Relaxed structures from a DFT study of an O vacancy near the interface of HfO2/SiO2 on Si(110)

They can include metastable forms and reference structures, such as a clean host or a free molecule. Learned potentials proposed many of the starting structures, and made any amorphous part.

A periodic cell (H4Hf34O129Si122, charge +2), relaxed in HSE06:
289
Lattice="10.8885 0 0 0 11.549 0 -0.6497 0.8591 35.8661" pbc="T T T"
Si 2.409 5.848 0.213
Si 6.775 3.933 0.321
Si 8.024 5.984 0.256
Si 6.709 7.952 0.26
Si 2.557 9.839 0.287
Si 7.915 10.006 0.326
Si 1.185 7.894 0.354
Si 6.516 0.345 0.519
Si 8.118 2.019 0.503
Si 2.592 2.113 0.462
Si 1.123 3.925 0.539
Si 1.241 0.201 0.567
Si 3.939 5.943 2.096
Si 5.362 4.044 2.249
Si 5.313 7.886 2.187
Si 3.904 9.779 2.239
Si 9.337 5.955 2.255
Si 10.712 7.897 2.292
Si 9.327 9.834 2.261
Si 5.192 0.188 2.395
Si 10.761 0.152 2.443
Si 9.435 2.08 2.413
Si 3.939 2.158 2.366
Si 10.696 4.035 2.437
Si 2.588 5.965 4.113
Si 6.64 0.167 4.24
Si 7.981 2.1 4.25
Si 6.658 4.05 4.21
Si 8.006 5.972 4.192
Si 1.188 7.87 4.208
Si 6.62 7.87 4.16
Si 2.564 9.774 4.196
Si 7.989 9.789 4.2
Si 1.247 0.167 4.291
Si 2.541 2.139 4.254
Si 1.205 4.068 4.298
Si 5.269 0.18 6.139
Si 10.713 0.174 6.138
Si 3.928 2.118 6.145
Si 5.277 4.043 6.116
Si 3.907 5.958 6.09
Si 9.354 5.966 6.123
Si 5.273 7.869 6.09
Si 10.732 7.873 6.144
Si 3.93 9.791 6.12
Si 9.355 9.79 6.128
Si 9.361 2.11 6.166
Si 10.715 4.047 6.207
Si 6.626 4.034 8.043
Si 7.978 5.963 8.025
Si 6.601 7.868 8.021
Si 2.57 9.801 8.05
Si 7.963 9.789 8.043
Si 1.218 11.724 8.002
Si 2.559 2.114 8.058
Si 7.985 2.112 8.087
Si 1.198 4.031 8.127
Si 2.565 5.944 8.057
Si 1.217 7.882 8.056
Si 6.622 11.733 8.056
Si 10.679 11.712 9.828
Si 9.397 5.976 9.893
Si 5.228 7.865 9.94
Si 9.339 9.796 9.95
Si 3.877 2.122 10.008
Si 9.387 2.103 9.993
Si 5.29 4.01 9.984
Si 3.899 5.913 10.021
Si -0.154 7.895 9.962
Si 3.895 9.806 10.011
Si 5.247 11.737 9.963
Si -0.179 4.051 10.055
Si 1.111 11.721 11.699
Si 2.362 2.152 11.845
Si 6.831 4 11.786
Si 8.056 5.978 11.776
Si 6.675 7.861 11.774
Si 6.637 11.752 11.843
Si 1.222 7.845 11.877
Si 2.492 9.824 11.936
Si 7.996 9.809 11.895
Si 8.085 2.037 11.957
Si 2.528 5.919 11.979
Si 1.017 4.05 12.107
Si 5.362 4.069 13.524
Si 5.124 0.389 13.607
Si 3.824 2.312 13.606
Si -0.16 11.689 13.628
Si 5.348 7.982 13.673
Si 4.041 9.885 13.725
Si 4.054 5.973 13.79
Si 9.245 5.971 13.777
Si -0.134 7.77 13.764
Si 9.444 9.679 13.779
Si 9.209 1.883 14.078
Si 10.431 3.984 14.117
O 1.24 11.812 14.57
H 5.846 0.616 14.862
H 8.269 6.17 14.889
O 6.284 8.321 14.992
O 3.289 2.753 15.149
O 5.631 3.937 15.202
O 0.702 7.812 15.223
O 8.699 9.353 15.234
O 3.501 5.454 15.297
O 3.718 9.65 15.349
O 8.21 1.445 15.362
O 0.245 4.265 15.63
Si 4.108 4.015 15.83
Si 7.247 9.207 15.914
Si 1.223 11.561 16.141
O 6.809 10.751 16.188
O 0.341 10.224 16.349
Si 7.57 0.585 16.585
Si 0.78 8.684 16.558
O 0.498 1.246 16.839
Si 3.328 9.887 16.867
O 2.627 11.352 16.908
Si -0.055 4.565 17.163
O 2.261 8.707 17.224
O 7.22 8.427 17.337
O 4.054 3.921 17.441
O 9.488 5.443 17.432
O 6.497 1.435 17.497
O 8.755 11.698 17.623
O -0.241 8.186 17.697
O 1.154 5.357 17.921
O 10.516 3.238 18.04
O 4.414 9.883 18.078
Si 0.499 1.923 18.267
O 7.134 5.818 18.726
Si 8.731 5.71 18.802
O 1.961 2.248 18.932
Si 6.473 1.797 19.073
Hf 6.88 7.895 19.141
Hf 3.642 3.746 19.326
O 9.006 7.285 19.323
Si 10.453 8.073 19.263
O 7.295 3.13 19.375
Hf 9.08 11.172 19.444
O -0.075 0.938 19.47
Si 1.336 5.704 19.509
Si 4.169 9.505 19.64
O 4.804 7.956 19.72
O 4.98 2.058 19.759
O 2.915 5.689 19.811
O 7.669 9.627 19.822
O 7.221 0.598 19.922
O 0.692 7.14 19.922
O 10.307 9.478 20.066
O 9.053 4.869 20.155
O 2.692 9.842 20.188
O 0.671 4.526 20.362
O 5.018 4.787 20.479
Hf 7.003 4.544 20.714
O 5.137 10.229 20.708
Hf 1.621 1.384 20.86
O 2.959 2.909 21.107
O 6.7 6.679 21.059
Hf 4.468 6.626 21.382
Hf 6.863 10.736 21.5
O 8.982 11.384 21.525
Hf 10.286 4.273 21.855
O 3.117 12.064 21.945
Hf 4.54 2.078 21.985
O 3.068 7.972 22.049
O 0.712 11.255 22.02
O 0.436 2.403 22.052
O 6.278 3.145 22.105
Hf 2.515 9.997 22.207
O 9.604 7.543 22.271
Hf 9.945 9.485 22.252
O 8.173 4.949 22.542
O 7.739 9.187 22.498
O 5.734 12.01 22.663
O 3.34 5.572 22.78
Hf 7.772 7.101 22.805
O 0.455 5.449 22.908
O 0.938 8.856 23.014
Hf 10.215 0.901 23.107
O 9.083 2.562 23.061
O 5.608 7.366 23.146
Hf 1.705 6.948 23.386
O 3.801 2.911 23.777
Hf 7.391 3.312 23.812
O 3.896 10.036 23.787
O 9.535 10.694 23.869
O 5.966 4.766 24.513
Hf 3.979 4.984 24.569
Hf 4.89 8.456 24.643
Hf 5.136 11.632 24.628
O 6.409 10.066 24.738
O 0.458 1.253 24.75
O 6.4 1.759 24.788
O 8.294 6.729 24.796
O 3.309 7.115 24.776
Hf 2.148 2.297 24.96
O 2.153 4.301 25.342
O 0.713 6.688 25.301
O 3.323 0.743 25.372
Hf 8.342 10.332 25.617
O 7.926 3.648 25.746
O 9.867 9.108 25.941
O 5.835 7.131 26.064
Hf 9.857 7.217 26.082
Hf 7.129 5.527 26.17
O 9.054 12.019 26.237
O 3.885 5.494 26.714
O 4.573 9.298 26.661
O 5.447 11.853 26.711
Hf 6.471 2.372 26.792
O 1.685 2.014 26.934
Hf 1.743 5.709 26.899
Hf 0.009 12.083 27.019
O 4.434 2.582 27.216
O 7.513 9.785 27.31
O 8.61 6.176 27.379
O 1.79 10.852 27.408
Hf 3.365 0.769 27.524
O 6.213 4.315 27.488
O 0.16 4.622 27.617
Hf 4.459 7.403 27.556
O 2.466 7.612 27.593
O -0.008 7.314 27.916
Hf 5.789 10.213 28.02
Hf 1.114 9.045 28.283
O -0.383 1.753 28.421
O -0.495 10.505 28.416
O 6.977 1.746 28.531
Hf 4.41 4.218 28.486
O 2.458 4.533 28.506
Hf 1.056 3.043 28.817
Hf 9.794 5.662 29.039
O 5.374 8.531 29.012
O 4.871 6.1 29.105
O 4.398 11.459 29.088
O 2.693 1.82 29.311
O 8.076 11.337 29.669
O 8.275 4.647 29.792
Si 9.545 10.681 29.816
Si 7.392 1.219 29.995
O 1.749 8.939 30.066
O 0.22 4.372 30.176
O 4.721 3.338 30.344
O 9.274 9.198 30.283
O 9.776 6.799 30.623
Hf 4.166 1.19 30.705
O 8.429 2.229 30.669
Hf 5.387 7.228 30.732
O -0.414 11.515 30.824
O 6.097 0.98 30.911
O 7.265 7.6 31.032
Si 8.214 3.764 31.14
Si 8.826 7.959 31.207
O 3.994 8.407 31.39
Si 2.399 8.48 31.51
O 0.444 2.331 31.58
Si 0.089 3.914 31.758
Si 5.23 4.045 31.776
O 4.89 5.596 31.782
O 6.824 3.884 31.93
O 1.816 7.03 31.911
Si -0.186 0.905 32.115
O 9.433 4.117 32.161
O 3.374 11.74 32.163
O 1.982 9.526 32.641
O 1.158 4.659 32.689
O 9.057 8.387 32.736
O 4.439 3.037 32.795
O 9.323 1.088 32.916
O 0.932 11.829 33.062
Si 1.307 6.21 33.207
Si 2.315 11.016 33.164
O -0.183 6.62 33.627
Si 9.601 7.694 34.081
Si 8.989 1.11 34.503
Si 4.365 3.011 34.453
O 2.281 6.443 34.484
O 2.75 10.904 34.716
O 8.409 6.916 34.834
O 8.185 2.458 34.914
O 2.822 3.035 34.911
O 5.142 4.366 34.901
H 5.158 8.787 34.933
O 8.184 11.299 34.872
O 5.048 1.646 34.986
O -0.591 8.821 34.996
O -0.471 1.183 35.202
H -0.463 4.633 35.255

A periodic cell (H4Hf34O129Si122, charge +1, net moment 1 μB), relaxed in HSE06:
289
Lattice="10.8885 0 0 0 11.549 0 -0.6497 0.8591 35.8661" pbc="T T T"
Si 2.405 5.828 0.24
Si 8.022 5.993 0.283
Si 6.703 7.96 0.284
Si 2.541 9.855 0.302
Si 6.762 3.952 0.361
Si 1.194 7.89 0.364
Si 7.895 10.021 0.366
Si 6.496 0.364 0.548
Si 8.097 2.037 0.547
Si 2.584 2.118 0.492
Si 1.222 0.213 0.588
Si 1.105 3.921 0.58
Si 3.929 5.948 2.123
Si 5.301 7.893 2.206
Si 5.353 4.055 2.285
Si 9.332 5.968 2.281
Si 10.715 7.904 2.305
Si 3.89 9.788 2.256
Si 9.32 9.839 2.287
Si 5.176 0.196 2.422
Si 9.423 2.088 2.447
Si 3.929 2.168 2.394
Si 10.748 0.161 2.465
Si 10.681 4.042 2.472
Si 2.58 5.976 4.136
Si 6.653 4.062 4.238
Si 7.999 5.984 4.214
Si 1.181 7.88 4.225
Si 6.61 7.88 4.179
Si 2.557 9.783 4.214
Si 7.983 9.795 4.223
Si 1.24 0.175 4.306
Si 6.633 0.173 4.259
Si 2.531 2.149 4.276
Si 7.97 2.108 4.278
Si 1.198 4.079 4.323
Si 5.272 4.055 6.138
Si 3.902 5.97 6.109
Si 9.349 5.979 6.141
Si 5.267 7.88 6.109
Si 3.925 9.802 6.136
Si 9.35 9.8 6.147
Si 5.264 0.19 6.156
Si 10.708 0.184 6.152
Si 3.924 2.128 6.16
Si 9.357 2.121 6.186
Si 10.709 4.06 6.227
Si 10.728 7.884 6.157
Si 7.974 5.977 8.041
Si 6.596 7.88 8.039
Si 1.218 11.735 8.008
Si 6.619 0.197 8.069
Si 2.558 2.126 8.071
Si 7.982 2.125 8.103
Si 1.195 4.044 8.141
Si 6.624 4.046 8.061
Si 2.564 5.956 8.075
Si 1.216 7.894 8.064
Si 2.569 9.813 8.064
Si 7.958 9.8 8.057
Si 10.676 11.723 9.827
Si 9.395 5.992 9.904
Si 3.879 2.136 10.016
Si 9.388 2.116 10.002
Si 5.294 4.023 10.002
Si 3.9 5.925 10.037
Si -0.155 7.911 9.964
Si 5.228 7.878 9.959
Si 3.898 9.819 10.022
Si 9.336 9.809 9.958
Si 5.247 11.75 9.974
Si -0.183 4.068 10.062
Si 1.115 11.731 11.688
Si 2.353 2.168 11.838
Si 6.84 4.012 11.8
Si 8.059 5.997 11.789
Si 6.674 7.875 11.794
Si 1.23 7.865 11.866
Si 2.506 9.84 11.948
Si 7.996 9.823 11.903
Si 6.64 11.768 11.851
Si 8.094 2.047 11.966
Si 2.53 5.935 11.991
Si 1.015 4.067 12.107
Si 5.359 4.081 13.527
Si 5.121 0.415 13.607
Si 3.815 2.33 13.593
Si -0.148 11.691 13.617
Si 5.362 7.994 13.707
Si 4.058 9.901 13.745
Si 4.058 5.987 13.804
Si 9.259 5.994 13.782
Si -0.114 7.794 13.754
Si 9.446 9.693 13.782
Si 9.222 1.889 14.085
Si 10.428 3.997 14.107
O 1.287 11.766 14.51
H 5.833 0.696 14.855
H 8.291 6.192 14.898
O 6.299 8.31 15.028
O 3.279 2.764 15.131
O 5.624 3.934 15.198
O 0.781 7.858 15.169
O 8.699 9.374 15.227
O 8.205 1.467 15.35
O 3.504 5.456 15.299
O 3.745 9.666 15.363
O 0.248 4.289 15.597
Si 4.103 4.012 15.84
Si 7.254 9.237 15.932
O 6.783 10.783 16.128
Si 1.26 11.573 16.094
O 0.371 10.245 16.327
Si 0.823 8.706 16.527
Si 7.561 0.598 16.574
O 0.537 1.306 16.698
Si 3.365 9.918 16.889
O 2.651 11.379 16.887
Si -0.004 4.593 17.143
O 2.288 8.74 17.229
O 4.05 3.904 17.438
O 7.271 8.512 17.377
O 6.516 1.457 17.504
O 9.514 5.41 17.465
O -0.234 8.163 17.604
O 8.744 11.657 17.569
O 1.218 5.466 17.772
O -0.262 3.254 18.014
O 4.481 9.935 18.065
Si 0.568 1.899 18.174
O 2.031 2.175 18.846
Si 8.769 5.713 18.835
O 7.176 5.84 18.753
Si 6.504 1.831 19.085
Hf 6.965 7.93 19.188
Si 10.51 8.098 19.186
O -0.016 0.832 19.28
Hf 3.633 3.759 19.342
O 9.082 7.288 19.303
O 7.349 3.157 19.371
Si 1.476 5.815 19.353
Hf 9.119 11.143 19.395
O 3.05 5.785 19.661
O 4.92 8.032 19.728
Si 4.302 9.59 19.653
O 5.013 2.112 19.758
O 0.803 7.216 19.815
O 7.257 0.628 19.926
O 10.372 9.512 19.94
O 7.731 9.618 19.951
O 2.813 9.929 20.148
O 0.851 4.589 20.158
O 9.087 4.906 20.224
O 5.034 4.785 20.531
Hf 1.641 1.263 20.746
Hf 7 4.536 20.741
O 5.266 10.305 20.727
O 2.914 2.895 21.058
O 6.795 6.7 21.09
Hf 4.54 6.682 21.391
O 9.081 11.418 21.434
O 0.259 2.338 21.594
Hf 6.942 10.9 21.61
Hf 10.49 4.295 21.68
O 0.784 11.175 21.808
O 3.132 0.554 21.978
Hf 4.499 2.153 22.014
O 3.119 7.988 21.977
O 6.345 3.143 22.132
O 9.591 7.633 22.162
Hf 10.097 9.589 22.224
Hf 2.535 10.029 22.164
O 7.879 9.415 22.729
O 5.627 12.079 22.669
O 0.605 5.503 22.784
O 3.454 5.608 22.768
Hf 7.806 7.287 22.817
O 9.187 3.123 22.865
Hf 10.03 1.103 22.972
O 1.008 8.834 22.958
O 5.66 7.5 23.105
Hf 1.786 6.977 23.361
O 8.13 0.929 23.772
O 3.717 2.971 23.762
O 3.785 10.002 23.82
O 10.004 10.768 23.824
Hf 7.428 2.866 23.852
O 0.528 1.736 24.237
O 5.967 4.65 24.484
Hf 4.019 5 24.578
O 8.358 6.439 24.629
Hf 4.935 11.645 24.612
Hf 4.913 8.506 24.655
O 6.271 10.15 24.657
O 3.357 7.122 24.781
O 5.968 1.834 24.891
Hf 2.121 2.388 24.993
Hf 8.341 10.637 25.174
O 0.735 6.763 25.26
O 3.141 0.705 25.4
O 2.163 4.393 25.379
O 9.383 8.968 25.535
O 7.848 3.435 25.766
Hf 7.141 5.396 26.038
O 5.897 7.073 26.009
Hf 9.799 7.196 25.95
O 9.347 12.011 26.193
O 3.895 5.531 26.742
O 4.64 9.267 26.668
O 5.233 11.849 26.735
Hf 6.293 2.366 26.819
Hf 1.752 5.791 26.883
O 1.5 1.943 26.956
O 7.494 10.239 27.005
O 4.266 2.617 27.234
O 8.603 6.134 27.284
Hf -0.035 12 27.346
Hf 3.289 0.746 27.539
O 6.154 4.31 27.463
Hf 4.57 7.406 27.544
O 1.761 10.779 27.531
O 0.15 4.658 27.591
O 2.542 7.627 27.674
O -0.021 7.366 27.808
Hf 5.882 10.288 27.974
Hf 1.157 8.978 28.362
Hf 4.359 4.256 28.493
O 2.422 4.605 28.527
O 6.788 1.693 28.569
O 10.342 10.361 28.569
O -0.426 1.74 28.689
Hf 1.027 3.078 28.77
Hf 9.767 5.669 28.959
O 5.585 8.521 28.977
O 4.881 6.112 29.124
O 4.354 11.446 29.107
O 2.629 1.83 29.319
O 8.01 11.365 29.64
O 8.267 4.668 29.757
Si 9.415 10.611 29.907
Si 7.296 1.223 30.018
O 0.179 4.351 30.172
O 1.693 8.897 30.178
O 4.663 3.334 30.355
O 8.915 9.19 30.356
O 9.808 6.851 30.531
Hf 4.113 1.172 30.683
O 8.338 2.247 30.661
Hf 5.391 7.226 30.726
O -0.54 11.415 30.933
O 6.041 0.967 30.984
Si 8.167 3.794 31.11
O 7.263 7.348 31.205
Si 8.781 7.865 31.242
O 4.003 8.427 31.377
O 0.377 2.295 31.646
Si 2.415 8.456 31.579
Si 0.042 3.887 31.746
Si 5.175 4.07 31.766
O 4.798 5.612 31.772
O 6.776 3.95 31.895
O 1.858 6.999 31.989
O 9.386 4.132 32.141
Si -0.253 0.873 32.159
O 3.297 11.766 32.17
O 1.12 4.621 32.689
O 9.113 8.323 32.746
O 2.025 9.491 32.734
O 4.425 3.082 32.834
O 9.259 1.102 32.958
O 0.858 11.763 33.099
Si 1.317 6.149 33.244
Si 2.281 11.018 33.188
O -0.161 6.574 33.699
Si 9.62 7.658 34.111
Si 8.959 1.134 34.542
Si 4.355 3.041 34.477
O 2.289 6.362 34.534
O 2.735 10.955 34.744
O 2.813 3.053 34.948
O 8.413 6.906 34.87
O 8.174 11.315 34.925
O 5.04 1.676 35.018
O 8.155 2.479 34.959
O 5.124 4.393 34.953
O -0.589 8.805 35.017
H 5.155 8.798 34.956
O -0.493 1.222 35.23
H -0.481 4.619 35.299

A periodic cell (H4Hf34O129Si122), relaxed in HSE06:
289
Lattice="10.8885 0 0 0 11.549 0 -0.6497 0.8591 35.8661" pbc="T T T"
Si 2.398 5.856 0.184
Si 8.022 5.999 0.305
Si 1.173 7.91 0.33
Si 6.716 7.975 0.273
Si 2.546 9.862 0.256
Si 7.905 10.041 0.341
Si 6.767 3.962 0.369
Si 6.502 0.385 0.527
Si 8.113 2.048 0.52
Si 2.588 2.14 0.48
Si 1.235 0.227 0.563
Si 1.109 3.945 0.553
Si 3.928 5.965 2.089
Si 5.307 7.909 2.191
Si 3.89 9.802 2.229
Si 5.353 4.069 2.285
Si 9.339 5.983 2.292
Si 10.721 7.921 2.293
Si 9.328 9.858 2.273
Si 5.183 0.208 2.405
Si 9.44 2.1 2.425
Si 3.933 2.18 2.387
Si 10.769 0.172 2.455
Si 10.695 4.059 2.457
Si 2.592 5.99 4.118
Si 6.641 0.188 4.245
Si 6.661 4.075 4.235
Si 8.006 6 4.221
Si 1.191 7.896 4.214
Si 6.617 7.896 4.168
Si 2.57 9.798 4.203
Si 7.994 9.811 4.213
Si 1.248 0.188 4.309
Si 7.985 2.122 4.262
Si 2.542 2.161 4.274
Si 1.208 4.092 4.314
Si 5.279 0.204 6.149
Si 5.285 4.067 6.138
Si 3.914 5.983 6.096
Si 9.36 5.993 6.145
Si 5.28 7.896 6.101
Si 3.936 9.818 6.13
Si 9.359 9.814 6.145
Si 10.721 0.197 6.162
Si 3.935 2.14 6.16
Si 9.368 2.134 6.18
Si 10.722 4.072 6.224
Si 10.741 7.898 6.153
Si 1.227 0.199 8.03
Si 7.988 5.99 8.046
Si 6.61 7.896 8.032
Si 6.633 0.209 8.065
Si 2.573 2.136 8.075
Si 8 2.136 8.106
Si 1.21 4.055 8.142
Si 6.638 4.058 8.063
Si 2.579 5.97 8.067
Si 1.23 7.908 8.063
Si 2.584 9.828 8.067
Si 7.975 9.815 8.063
Si 9.415 6.004 9.905
Si 10.698 11.736 9.867
Si 3.892 2.144 10.022
Si 9.405 2.129 10.014
Si 5.307 4.035 10.004
Si 3.915 5.938 10.03
Si -0.137 7.926 9.968
Si 5.245 7.893 9.953
Si 3.909 9.834 10.032
Si 9.353 9.823 9.972
Si 5.266 11.76 9.975
Si -0.162 4.079 10.07
Si 2.367 2.178 11.848
Si 6.855 4.028 11.799
Si 8.086 6.004 11.793
Si 6.703 7.885 11.778
Si 1.122 11.742 11.752
Si 6.668 11.775 11.847
Si 1.243 7.876 11.875
Si 8.033 9.83 11.932
Si 8.105 2.062 11.977
Si 2.543 5.947 11.984
Si 2.518 9.853 11.968
Si 1.026 4.078 12.125
Si 5.372 4.109 13.522
Si 5.153 0.444 13.598
Si 3.836 2.352 13.592
Si 5.383 8.014 13.676
Si 4.098 9.931 13.742
Si -0.136 11.723 13.698
Si 4.072 6.013 13.793
Si 9.277 6.002 13.795
Si -0.081 7.788 13.78
Si 9.489 9.696 13.834
Si 9.216 1.905 14.109
Si 10.436 3.998 14.143
O 1.226 11.884 14.668
H 5.878 0.7 14.843
H 8.287 6.215 14.886
O 6.351 8.343 14.961
O 3.293 2.793 15.119
O 5.633 3.967 15.19
O 0.826 7.798 15.184
O 3.51 5.485 15.282
O 8.744 9.344 15.269
O 8.247 1.485 15.402
O 3.855 9.719 15.368
O 0.234 4.235 15.651
Si 4.109 4.043 15.836
Si 7.269 9.242 15.93
O 6.848 10.803 16.104
Si 1.25 11.543 16.234
O 0.432 10.155 16.352
Si 7.62 0.592 16.628
Si 0.919 8.628 16.557
Si 3.438 9.915 16.893
O 2.69 11.354 16.925
O 0.497 1.141 17.021
Si -0.15 4.504 17.187
O 2.411 8.684 17.178
O 9.383 5.387 17.342
O 4.046 3.931 17.424
O 7.184 8.515 17.353
O 6.541 1.421 17.532
O 8.786 11.65 17.642
O -0.06 8.053 17.677
O 10.402 3.167 18.02
O 1.03 5.261 17.995
O 4.515 9.925 18.101
Si 0.464 1.936 18.399
O 7.043 5.905 18.627
Si 8.631 5.769 18.696
O 1.917 2.33 19.007
Si 6.532 1.81 19.113
O 8.979 7.344 19.147
Hf 6.854 7.947 19.178
Si 10.477 8.016 19.229
O 7.345 3.157 19.35
Hf 3.646 3.737 19.339
Hf 9.117 11.138 19.498
O -0.117 1.024 19.641
Si 1.221 5.548 19.602
O 4.778 7.914 19.665
Si 4.23 9.489 19.658
O 5.025 2.079 19.751
O 2.808 5.569 19.824
O 7.715 9.629 19.894
O 7.261 0.611 19.979
O 0.584 7.004 19.979
O 10.367 9.443 19.983
O 8.975 5.018 20.086
O 2.74 9.809 20.131
O 0.524 4.407 20.491
O 5.009 4.802 20.492
Hf 6.997 4.565 20.71
O 5.241 10.124 20.744
O 6.705 6.719 21.019
Hf 1.609 1.47 21.061
O 2.998 2.955 21.119
Hf 4.502 6.649 21.42
O 9.039 11.289 21.536
Hf 6.92 10.761 21.615
O 3.172 12.043 21.801
Hf 10.049 4.783 21.945
Hf 4.598 2.12 21.958
O 3.106 7.978 22.03
O 0.722 11.207 21.975
O 6.388 3.118 22.078
O 9.555 7.395 22.131
Hf 2.48 10.008 22.136
Hf 9.991 9.428 22.249
O 7.831 9.197 22.602
O 5.654 12.027 22.616
O 0.985 2.167 22.8
O 9.408 3.04 22.773
O 3.418 5.584 22.795
Hf 7.739 7.07 22.826
O 0.949 8.786 22.94
O 0.553 5.573 22.999
O 5.62 7.383 23.108
Hf 10.124 0.906 23.223
Hf 1.803 6.989 23.455
O 3.758 2.893 23.707
O 8.211 0.985 23.822
Hf 7.548 2.908 23.776
O 3.768 10.011 23.762
O 9.831 10.536 23.892
O 5.992 4.649 24.454
Hf 4.022 4.831 24.523
Hf 4.881 8.486 24.613
O 6.262 10.134 24.59
Hf 4.923 11.679 24.553
Hf 1.891 2.312 24.713
O 8.368 6.525 24.711
O 6.035 1.842 24.828
O 3.354 7.1 24.849
O 0.173 1.194 24.995
O 3.09 0.785 25.234
O 2.104 4.281 25.261
O 0.719 6.803 25.366
Hf 8.241 10.52 25.36
O 7.926 3.463 25.695
O 9.528 9.066 25.856
Hf 7.136 5.392 26.041
O 5.892 7.069 25.992
Hf 9.793 7.233 26.092
O 8.907 11.993 26.421
O 4.512 9.211 26.577
O 5.175 11.778 26.614
O 3.918 5.395 26.653
Hf 6.424 2.296 26.765
Hf 1.778 5.674 26.798
O 1.59 2.063 26.872
Hf -0.112 12.088 27.03
O 7.338 9.923 27.066
O 4.399 2.543 27.236
O 8.569 6.106 27.337
Hf 3.219 0.796 27.399
Hf 4.47 7.332 27.445
O 1.713 10.827 27.353
O 6.239 4.219 27.452
O 0.148 4.705 27.565
O 2.45 7.533 27.613
Hf 5.691 10.226 27.912
O -0.155 7.443 27.967
Hf 1.117 9.03 28.272
Hf 4.398 4.183 28.437
O 6.814 1.454 28.486
O -0.447 1.782 28.453
O 2.458 4.553 28.471
O -0.509 10.458 28.457
Hf 1.03 3.052 28.686
O 5.336 8.507 28.919
Hf 9.767 5.676 28.99
O 4.919 6.063 29.02
O 4.245 11.428 29.008
O 2.602 1.829 29.265
O 8.257 4.613 29.729
O 8.062 11.23 29.761
Si 9.557 10.639 29.854
Si 7.301 1.093 29.974
O 0.188 4.333 30.132
O 1.752 8.957 30.073
O 4.673 3.284 30.328
O 9.37 9.167 30.397
Hf 4.082 1.132 30.581
O 8.306 2.175 30.593
Hf 5.379 7.235 30.618
O 9.728 6.722 30.665
O -0.417 11.522 30.844
O 6.005 0.881 30.902
O 7.243 7.625 30.975
Si 8.166 3.718 31.059
Si 8.807 7.913 31.216
O 4 8.386 31.372
Si 2.408 8.482 31.491
O 0.447 2.319 31.663
Si 0.051 3.895 31.705
Si 5.198 4.045 31.718
O 4.873 5.599 31.689
O 6.791 3.875 31.878
O 1.801 7.042 31.912
Si -0.203 0.9 32.132
O 9.384 4.05 32.099
O 3.288 11.782 32.13
O 1.092 4.669 32.662
O 2.012 9.508 32.66
O 4.423 3.132 32.834
O 8.956 8.306 32.778
O 9.293 1.101 32.926
Si 2.286 11.021 33.143
O 0.862 11.771 33.119
Si 1.287 6.202 33.181
O -0.178 6.631 33.672
Si 9.575 7.673 34.103
Si 8.97 1.15 34.502
Si 4.358 3.078 34.46
O 2.269 6.413 34.475
O 2.749 10.929 34.705
O 8.154 2.49 34.926
O 2.818 3.083 34.945
O 8.433 6.874 34.916
H 5.167 8.8 34.947
O 8.181 11.335 34.903
O 5.039 1.709 35.01
O 5.12 4.423 34.969
O -0.633 8.831 35.007
O -0.503 1.253 35.233
H -0.484 4.629 35.282
